Relaxed surfaces of Cr9C7N2 (Amm2)

Miller indices refer to the conventional cell with roughly a = 2.6 Å, b = 24.2 Å, c = 4.7 Å. A slab's termination, or an adsorbate's site, needn't be the most stable one. Unless it was free, the lattice is the bulk crystal's, which may come from another functional.

A (010) slab (7 C, 9 Cr and 2 N atoms), relaxed in r2SCAN with the first 6 atoms held:
18
Lattice="2.5862 0 0 0 4.657 0 0 0 25.0492" pbc="T T F"
Cr 0 0.779 11.176
C 1.293 2.335 11.177
C 1.293 0.001 12.519
Cr 0 3.102 12.534
Cr 0 0.784 13.866
N 1.293 2.326 13.867
N 1.293 4.541 7.232
Cr 0 3.214 7.277
Cr 0 0.773 8.453
C 1.293 2.304 8.481
C 1.293 0.003 9.842
Cr 0 3.099 9.837
Cr 0 3.093 15.201
C 1.293 4.647 15.204
Cr 0 0.775 16.555
C 1.293 2.314 16.574
Cr 0 3.196 17.802
C 1.293 4.545 17.772

A (010) slab (7 C, 9 Cr and 2 N atoms), relaxed in r2SCAN with the first 6 atoms held:
18
Lattice="2.5862 0 0 0 4.657 0 0 0 25.0527" pbc="T T F"
Cr 0 0.774 11.201
C 1.293 2.329 11.186
Cr 0 3.112 12.533
N 1.293 4.655 12.534
Cr 0 0.771 13.869
C 1.293 2.325 13.878
Cr 0 3.201 7.245
C 1.293 4.547 7.29
Cr 0 0.779 8.504
C 1.293 2.316 8.48
Cr 0 3.102 9.846
C 1.293 4.655 9.855
Cr 0 3.089 15.217
C 1.293 4.653 15.211
Cr 0 0.768 16.596
C 1.293 2.299 16.575
Cr 0 3.213 17.775
N 1.293 4.541 17.822

A (011) slab (42 C, 54 Cr and 12 N atoms), relaxed in r2SCAN with the first 40 atoms held:
108
Lattice="5.1725 0 0 0 12.3261 0 0 0 28.0005" pbc="T T F"
C 1.293 6.163 11.713
C 3.879 6.163 11.713
Cr 0 10.273 11.714
Cr 2.586 10.273 11.714
N 1.293 3.519 12.213
N 3.879 3.519 12.213
Cr 0 7.631 12.218
Cr 2.586 7.631 12.218
C 1.293 0.88 12.722
C 3.879 0.88 12.722
Cr 0 4.975 12.723
Cr 2.586 4.975 12.723
Cr 0 2.355 13.224
Cr 2.586 2.355 13.224
N 1.293 10.565 13.229
N 3.879 10.565 13.229
C 1.293 7.925 13.745
C 3.879 7.925 13.745
Cr 0 12.022 13.735
Cr 2.586 12.022 13.735
C 1.293 5.283 14.248
C 3.879 5.283 14.248
Cr 0 9.403 14.242
Cr 2.586 9.403 14.242
C 1.293 2.639 14.752
C 3.879 2.639 14.752
Cr 0 6.749 14.759
Cr 2.586 6.749 14.759
C 1.293 -0.001 15.26
C 3.879 -0.001 15.26
Cr 0 4.109 15.271
Cr 2.586 4.109 15.271
Cr 0 1.465 15.767
Cr 2.586 1.465 15.767
C 1.293 9.682 15.773
C 3.879 9.682 15.773
C 1.293 7.042 16.286
C 3.879 7.042 16.286
Cr 0 11.152 16.287
Cr 2.586 11.152 16.287
C 3.782 5.37 7.281
Cr 2.609 8.985 7.377
N 1.231 2.8 7.728
Cr 0.017 6.551 7.746
Cr 2.634 6.903 7.737
N 3.826 2.672 7.776
Cr 2.593 4.075 8.157
Cr 5.101 4.098 8.181
C 1.28 0.049 8.318
C 3.872 0.032 8.347
Cr 2.585 1.498 8.638
Cr 5.161 1.514 8.626
N 1.344 9.621 8.608
N 3.845 9.619 8.63
Cr 0.001 11.149 9.111
Cr 2.584 11.137 9.129
C 1.292 7.037 9.153
C 3.942 7.072 9.176
C 1.29 4.424 9.645
C 3.856 4.398 9.708
Cr 0.013 8.539 9.65
Cr 2.596 8.538 9.726
C 1.282 1.767 10.177
C 3.871 1.759 10.192
Cr 0.006 5.868 10.193
Cr 2.586 5.867 10.204
Cr 2.576 3.229 10.697
Cr 5.166 3.228 10.702
C 1.287 11.441 10.671
C 3.881 11.44 10.672
Cr 2.582 0.581 11.182
Cr 5.169 0.578 11.176
C 1.289 8.808 11.209
C 3.893 8.811 11.214
N 1.295 4.388 16.793
N 3.879 4.388 16.805
Cr 2.587 8.532 16.843
Cr 5.171 8.528 16.836
C 1.291 1.772 17.293
C 3.88 1.773 17.301
Cr 2.597 5.848 17.294
Cr 5.162 5.85 17.294
N 1.286 11.458 17.739
N 3.884 11.462 17.738
Cr 0.001 3.226 17.82
Cr 2.584 3.23 17.82
Cr 0.001 0.584 18.266
Cr 2.587 0.564 18.262
C 1.289 8.848 18.431
C 3.882 8.887 18.464
C 1.292 6.14 18.755
Cr 0.001 10.377 18.824
Cr 2.586 10.427 18.842
C 3.88 6.16 18.863
Cr 0.002 7.595 19.271
Cr 2.588 7.592 19.277
C 1.289 3.483 19.417
C 3.888 3.47 19.536
Cr 2.585 4.956 19.756
Cr 5.171 4.957 19.764
C 1.358 0.674 19.87
C 3.807 0.689 19.886
C 1.42 11.456 20.108
C 3.754 11.476 20.097
Cr 0.015 2.139 20.182
Cr 2.576 2.2 20.233
C 1.295 6.408 20.262
Cr 0.002 12.129 20.982

A (051) slab (28 C, 36 Cr and 8 N atoms), relaxed in r2SCAN with the first 28 atoms held:
72
Lattice="2.5862 0 0 0 16.7946 0 0 0 27.3447" pbc="T T F"
C 1.293 3.238 11.256
Cr 0 14.434 11.258
Cr 0 7.328 11.631
C 1.293 12.919 11.623
Cr 0 0.206 12.006
C 1.293 5.815 12
Cr 0 9.896 12.373
N 1.293 15.502 12.37
Cr 0 2.803 12.747
N 1.293 8.399 12.742
C 1.293 1.296 13.116
Cr 0 12.487 13.114
Cr 0 5.387 13.492
C 1.293 10.981 13.487
C 1.293 3.881 13.868
Cr 0 15.076 13.853
Cr 0 7.976 14.225
C 1.293 13.566 14.235
Cr 0 0.868 14.614
C 1.293 6.466 14.613
Cr 0 10.557 14.987
C 1.293 16.147 14.98
Cr 0 3.435 15.362
C 1.293 9.044 15.356
N 1.293 1.936 15.727
Cr 0 13.125 15.729
Cr 0 6.031 16.103
N 1.293 11.627 16.098
Cr 0 8.563 7.268
Cr 0 1.41 7.62
C 1.293 7.251 7.617
C 1.293 16.66 7.795
Cr 0 11.199 8.025
C 1.293 15.288 7.961
C 1.293 9.752 8.187
Cr 0 4.016 8.402
C 1.293 2.535 8.588
Cr 0 13.885 8.672
N 1.293 12.351 8.917
Cr 0 6.662 8.993
N 1.293 5.151 9.35
Cr 0 16.375 9.427
Cr 0 9.281 9.75
C 1.293 14.86 9.818
Cr 0 2.141 10.142
C 1.293 7.766 10.126
C 1.293 0.667 10.527
Cr 0 11.873 10.469
Cr 0 4.741 10.869
C 1.293 10.361 10.869
C 1.293 4.524 16.471
Cr 0 15.709 16.48
Cr 0 8.611 16.833
C 1.293 14.193 16.868
Cr 0 1.524 17.218
C 1.293 7.115 17.217
C 1.293 0.006 17.576
Cr 0 11.201 17.551
C 1.293 9.701 17.924
Cr 0 4.134 17.989
C 1.293 2.609 18.361
Cr 0 13.775 18.387
Cr 0 6.642 18.734
C 1.293 12.198 18.797
N 1.293 5.205 18.996
Cr 0 16.287 19.073
Cr 0 9.254 19.394
N 1.293 14.863 19.358
C 1.293 7.877 19.652
Cr 0 1.995 19.766
C 1.293 0.693 20.004
Cr 0 11.428 20.044

A (191) slab (42 C, 54 Cr and 12 N atoms), relaxed in r2SCAN with the first 36 atoms held:
108
Lattice="5.3269 0 0 -2.3401 15.8123 0 0 0 23.2316" pbc="T T F"
N 3.137 1.58 10.603
C 1.1 3.336 10.602
C 4.394 5.092 10.603
C 2.356 6.849 10.602
N 0.322 8.605 10.602
C 3.615 10.364 10.605
C 1.585 12.117 10.605
C -0.451 13.875 10.606
C 2.835 15.632 10.602
Cr 1.161 1.333 10.894
Cr 4.441 3.088 10.884
Cr 2.406 4.851 10.89
Cr 0.369 6.615 10.895
Cr 3.672 8.361 10.894
Cr 1.628 10.111 10.882
Cr -0.403 11.876 10.893
Cr 2.888 13.633 10.893
Cr 0.848 15.402 10.899
N 1.882 0.125 12.334
C -0.155 1.882 12.333
C 3.138 3.637 12.334
C 1.1 5.395 12.332
N -0.934 7.151 12.332
C 2.36 8.909 12.335
C 0.329 10.662 12.336
C -1.707 12.42 12.337
C 1.58 14.177 12.333
Cr 3.185 1.633 12.615
Cr 1.15 3.396 12.621
Cr 4.441 5.16 12.626
Cr 2.417 6.906 12.625
Cr 0.372 8.656 12.613
Cr 3.668 10.421 12.623
Cr 1.633 12.178 12.624
Cr -0.408 13.947 12.63
Cr 2.892 15.691 12.625
C 4.338 0.94 7.177
C 2.288 2.705 7.179
N 0.253 4.409 7.224
C 3.555 6.187 7.168
C 1.562 7.926 7.177
C -0.521 9.731 7.173
N 2.768 11.434 7.222
C 0.755 13.212 7.172
C -1.262 14.935 7.167
Cr 2.428 0.776 7.434
Cr 1.652 6.008 7.448
Cr -0.373 7.811 7.434
Cr -1.154 13.035 7.442
Cr 2.154 14.836 7.432
Cr 0.388 2.527 7.477
Cr 3.691 4.282 7.475
Cr 2.91 9.55 7.473
Cr 0.885 11.31 7.473
C 1.111 1.282 8.88
N 4.381 3.027 8.902
C 2.361 4.798 8.888
C 0.326 6.555 8.88
C 3.625 8.313 8.876
N 1.571 10.049 8.9
C -0.447 11.825 8.89
C 2.847 13.583 8.882
C 0.815 15.345 8.876
Cr 2.413 2.792 9.148
Cr 0.366 4.545 9.142
Cr 3.664 6.313 9.138
Cr 1.631 8.065 9.147
Cr -0.396 9.82 9.148
Cr 2.884 11.568 9.14
Cr 0.857 13.342 9.142
Cr -1.178 15.089 9.142
Cr 4.445 1.044 9.153
C 3.913 0.427 14.081
C 1.879 2.182 14.066
C -0.152 3.934 14.066
N 3.141 5.694 14.07
C 1.101 7.453 14.082
C -0.935 9.204 14.085
C 2.357 10.963 14.073
C 0.325 12.716 14.068
N -1.711 14.483 14.074
Cr -0.887 7.194 14.35
Cr 1.925 0.172 14.351
Cr -0.116 1.932 14.356
Cr 3.175 3.698 14.355
Cr 1.159 5.439 14.358
Cr 2.402 8.957 14.361
Cr 0.363 10.714 14.358
Cr -1.675 12.487 14.36
Cr 1.634 14.225 14.359
N 1.875 4.228 15.804
N 2.349 13.017 15.807
C 0.309 14.763 15.85
C 0.614 0.706 15.853
C 3.901 2.486 15.858
C -0.162 5.976 15.853
C 3.123 7.711 15.853
C 1.083 9.49 15.866
C -0.952 11.266 15.86
Cr 3.966 0.491 15.997
Cr 1.912 2.257 15.977
Cr -0.085 3.986 15.977
Cr 3.194 5.735 15.97
Cr 1.161 7.507 16
Cr -0.891 9.273 15.998
Cr 2.387 11.045 15.982
Cr 0.389 12.771 15.979
Cr -1.661 14.53 15.975

A (102) slab (42 C, 54 Cr and 12 N atoms), relaxed in r2SCAN with the first 36 atoms held:
108
Lattice="6.96 0 0 3.48 12.1041 0 0 0 23.2296" pbc="T T F"
Cr 2.074 0 10.602
Cr 5.554 1.354 10.601
Cr 2.083 2.69 10.611
Cr 5.556 4.021 10.603
Cr 2.08 5.379 10.607
Cr 5.56 6.725 10.607
Cr 9.036 8.083 10.603
Cr 5.563 9.414 10.611
Cr 9.034 10.751 10.601
C 4.077 0 10.893
C 0.595 1.344 10.891
N 4.076 2.689 10.892
C 7.558 4.036 10.894
C 4.081 5.379 10.898
C 7.561 6.726 10.898
C 4.078 8.068 10.894
N 7.556 9.416 10.892
C 4.075 10.76 10.891
Cr 0.152 0 12.332
Cr 3.632 1.354 12.331
Cr 7.121 2.69 12.341
Cr 3.634 4.021 12.334
Cr 7.118 5.379 12.338
Cr 3.638 6.725 12.338
Cr 7.114 8.083 12.334
Cr 3.641 9.414 12.341
Cr 7.112 10.751 12.331
C 2.155 0 12.623
C 5.633 1.344 12.621
N 2.154 2.689 12.622
C 5.636 4.036 12.625
C 2.159 5.379 12.629
C 5.639 6.726 12.629
C 9.116 8.068 12.625
N 5.634 9.416 12.622
C 9.113 10.76 12.621
Cr 5.912 0 7.225
Cr 2.441 1.363 7.249
Cr 5.929 5.387 7.228
Cr 2.449 6.718 7.228
Cr 5.921 10.741 7.249
Cr 5.922 2.692 7.253
Cr 2.446 3.993 7.251
Cr 5.926 8.111 7.251
Cr 9.402 9.412 7.253
C 0.967 0 7.369
C 4.462 1.354 7.379
N 0.968 2.684 7.422
C 4.47 4.036 7.374
C 7.957 5.362 7.37
C 4.477 6.743 7.37
C 7.95 8.068 7.374
N 4.448 9.42 7.422
C 7.942 10.75 7.379
Cr 4.008 0 8.865
Cr 0.523 1.355 8.867
Cr 4.018 2.69 8.886
Cr 7.489 4.015 8.872
Cr 4.012 5.382 8.864
Cr 7.493 6.722 8.864
Cr 4.009 8.089 8.872
Cr 7.498 9.414 8.886
Cr 4.003 10.749 8.867
C 5.998 0 9.146
C 6.007 5.382 9.145
C 2.527 6.722 9.145
C 2.519 1.346 9.158
N 5.998 2.689 9.156
C 2.524 4.033 9.16
C 6.004 8.071 9.161
N 9.478 9.415 9.156
C 5.999 10.758 9.158
Cr 5.183 0 14.079
Cr 1.709 1.349 14.079
Cr 5.198 2.688 14.085
Cr 1.709 4.029 14.082
Cr 5.189 5.383 14.088
Cr 8.669 6.722 14.088
Cr 5.189 8.075 14.082
Cr 8.678 9.416 14.085
Cr 5.189 10.755 14.079
C 0.221 0 14.342
C 3.705 1.343 14.341
N 7.202 2.689 14.327
C 3.705 4.04 14.346
C 7.185 8.065 14.346
N 3.723 9.416 14.327
C 7.185 10.761 14.341
C 7.181 5.381 14.352
C 3.701 6.723 14.351
Cr 3.223 0 15.773
Cr 6.706 1.34 15.756
Cr 3.235 2.689 15.779
Cr 6.702 4.02 15.763
Cr 3.23 5.387 15.794
Cr 6.71 6.718 15.794
Cr 3.222 8.084 15.763
Cr 6.715 9.416 15.779
Cr 3.226 10.765 15.756
C 1.856 1.352 16.044
N 5.377 2.683 16.006
C 1.862 4.024 16.047
C 5.342 8.081 16.047
N 8.857 9.422 16.006
C 5.336 10.754 16.044
C 5.347 0.001 16.06
C 5.358 5.369 16.066
C 8.838 6.737 16.066

A (071) slab (28 C, 36 Cr and 8 N atoms), relaxed in r2SCAN with the first 28 atoms held:
72
Lattice="2.5862 0 0 0 20.3023 0 0 0 25.6927" pbc="T T F"
Cr 0 3.034 10.827
N 1.293 16.567 10.835
C 1.293 19.237 11.143
Cr 0 5.711 11.15
C 1.293 1.608 11.454
Cr 0 8.366 11.464
C 1.293 4.276 11.761
Cr 0 11.049 11.765
N 1.293 6.948 12.071
Cr 0 13.721 12.073
C 1.293 9.624 12.379
Cr 0 16.395 12.368
C 1.293 12.298 12.693
Cr 0 19.067 12.693
Cr 0 1.42 13
C 1.293 14.97 13
Cr 0 4.097 13.303
C 1.293 17.635 13.307
N 1.293 0.004 13.612
Cr 0 6.773 13.603
C 1.293 2.673 13.92
Cr 0 9.449 13.927
C 1.293 5.346 14.23
Cr 0 12.105 14.24
C 1.293 8.015 14.538
Cr 0 14.788 14.541
N 1.293 10.687 14.848
Cr 0 17.46 14.849
Cr 0 11.569 7.267
Cr 0 14.277 7.571
C 1.293 10.331 7.809
Cr 0 16.918 7.843
N 1.293 12.886 7.983
Cr 0 19.605 8.161
C 1.293 15.53 8.336
Cr 0 1.942 8.486
C 1.293 18.191 8.623
Cr 0 4.636 8.796
C 1.293 0.549 8.956
Cr 0 7.273 9.089
N 1.293 3.221 9.22
Cr 0 9.98 9.278
C 1.293 5.883 9.574
Cr 0 12.677 9.583
C 1.293 8.543 9.883
Cr 0 15.332 9.926
C 1.293 11.246 10.219
Cr 0 17.989 10.223
Cr 0 0.359 10.539
C 1.293 13.902 10.531
C 1.293 13.359 15.135
Cr 0 20.14 15.152
C 1.293 16.04 15.447
Cr 0 2.51 15.477
Cr 0 5.182 15.794
C 1.293 18.707 15.76
C 1.293 1.07 16.074
Cr 0 7.854 16.12
N 1.293 3.751 16.395
Cr 0 10.53 16.402
C 1.293 6.411 16.545
Cr 0 13.209 16.726
C 1.293 9.105 16.857
Cr 0 15.802 17.024
C 1.293 11.791 17.148
Cr 0 18.489 17.333
N 1.293 14.43 17.526
Cr 0 0.858 17.655
C 1.293 17.094 17.729
Cr 0 3.447 17.88
C 1.293 19.793 18.044
C 1.293 2.217 18.395
